Relaxed crystal structures

Li3TaO4 (C2/c), relaxed in HSE06:
{"group": "C2/c", "cell": {"a": 8.495, "b": 8.507, "c": 9.276, "beta": 117.1}, "sites": [["Ta", "8f", 0.0793, 0.1413, 0.1249], ["Li", "8f", 0.5394, 0.1003, 0.125], ["Li", "8f", 0.3194, 0.3762, 0.1371], ["Li", "8f", 0.3127, 0.8811, 0.1131], ["O", "8f", 0.3039, 0.1246, 0.1334], ["O", "8f", 0.8357, 0.1241, 0.1378], ["O", "8f", 0.0601, 0.3616, 0.1166], ["O", "8f", 0.0573, 0.8916, 0.1121]]}

Ca2YTaO6 (P21/c), relaxed in HSE06:
{"group": "P2_1/n", "cell": {"a": 5.586, "b": 5.806, "c": 8.052, "beta": 90.09}, "sites": [["Ca", "4e", 0.9855, 0.0521, 0.2463], ["Ta", "2b", 0.5, 0, 0], ["Y", "2c", 0, 0.5, 0], ["O", "4e", 0.1114, 0.4518, 0.2669], ["O", "4e", 0.6793, 0.2841, 0.0654], ["O", "4e", 0.2116, 0.1842, 0.9464]]}

Li3TaO4 (I-43m), relaxed in HSE06:
{"group": "I-43m", "cell": {"a": 8.408}, "sites": [["Ta", "8c", 0.1399, 0.1399, 0.1399], ["Li", "24g", 0.3788, 0.3788, 0.1027], ["O", "8c", 0.8882, 0.8882, 0.8882], ["O", "24g", 0.1227, 0.1227, 0.3616]]}

Li3TaO4 (Pmn21), relaxed in HSE06:
{"group": "Pmn2_1", "cell": {"a": 6.508, "b": 5.607, "c": 4.94}, "sites": [["Li", "4b", 0.2459, 0.3397, 0.99], ["Li", "2a", 0.5, 0.8131, 0.9916], ["Ta", "2a", 0, 0.8363, -0.0038], ["O", "4b", 0.2346, 0.6763, 0.8865], ["O", "2a", 0, 0.1524, 0.8873], ["O", "2a", 0.5, 0.1664, 0.871]]}

YTaO4 (I41/a), relaxed in HSE06:
{"group": "I4_1/a", "origin": 2, "cell": {"a": 5.191, "c": 10.948}, "sites": [["Y", "4b", 0, 0.25, 0.625], ["Ta", "4a", 0, 0.25, 0.125], ["O", "16f", 0.1791, 1.0016, 0.2155]]}

Li3TaO4 (Pnma), relaxed in HSE06:
{"group": "Pnma", "cell": {"a": 11.022, "b": 6.472, "c": 5.242}, "sites": [["Li", "8d", 0.1689, 0.5069, 0.3233], ["Li", "4c", 0.415, 0.75, 0.1767], ["Ta", "4c", 0.4162, 0.25, 0.3216], ["O", "8d", 0.3357, 0.0178, 0.2063], ["O", "4c", 0.0735, 0.25, 0.2976], ["O", "4c", 0.0821, 0.75, 0.177]]}

Li3TaO4 (I-42m), relaxed in HSE06:
{"group": "I-42m", "cell": {"a": 4.52, "c": 8.937}, "sites": [["Ta", "2a", 0, 0, 0], ["Li", "2b", 0, 0, 0.5], ["Li", "4d", 0, 0.5, 0.25], ["O", "8i", 0.2366, 0.2366, 0.1194]]}

Li3TaO4 (P63mc), relaxed in HSE06:
{"group": "P6_3mc", "cell": {"a": 6.486, "c": 4.928}, "sites": [["Ta", "2b", "1/3", "2/3", 0], ["Li", "6c", 0.8403, 0.1597, 0.9939], ["O", "2b", "1/3", "2/3", 0.3754], ["O", "6c", 0.1755, 0.8245, 0.8904]]}

LiMgTaO4 (Cmcm), relaxed in HSE06:
{"group": "Cmcm", "cell": {"a": 5.834, "b": 8.848, "c": 6.311}, "sites": [["Mg", "4a", 0, 0, 0], ["Ta", "4c", 0, 0.3519, 0.25], ["Li", "4c", 0, 0.6677, 0.25], ["O", "8f", 0, 0.2329, 0.0132], ["O", "8g", 0.2468, 0.4874, 0.25]]}
